Relaxed surfaces of Tb2SSe (R-3m)

Miller indices refer to the conventional cell with roughly a = 4.0 Å, c = 19.6 Å. A slab's termination, or an adsorbate's site, needn't be the most stable one. Unless it was free, the lattice is the bulk crystal's, which may come from another functional.

A (10-14) slab (6 S, 6 Se and 12 Tb atoms), relaxed in r2SCAN:
24
Lattice="3.9854 0 0 0 8.0387 0 0 0 29.7325" pbc="T T F"
Se 1.993 2.028 7.603
S 1.993 6.032 7.625
Tb 0 4.149 7.966
Tb 0 7.933 8.021
Tb 1.993 6.156 10.475
Tb 1.993 1.883 10.638
S 0 0.003 10.66
Se 0 4.018 10.708
Tb 0 0.102 13.354
S 1.993 1.967 13.415
Se 1.993 5.999 13.448
Tb 0 3.836 13.576
Tb 1.993 2.091 16.157
S 0 3.961 16.318
Se 0 7.968 16.284
Tb 1.993 5.826 16.379
Se 1.993 1.909 19.025
Tb 0 4.045 19.094
S 1.993 5.925 19.073
Tb 0 7.81 19.258
Tb 1.993 6.033 21.712
Tb 1.993 1.779 21.766
Se 0 3.9 22.129
S 0 7.935 22.108
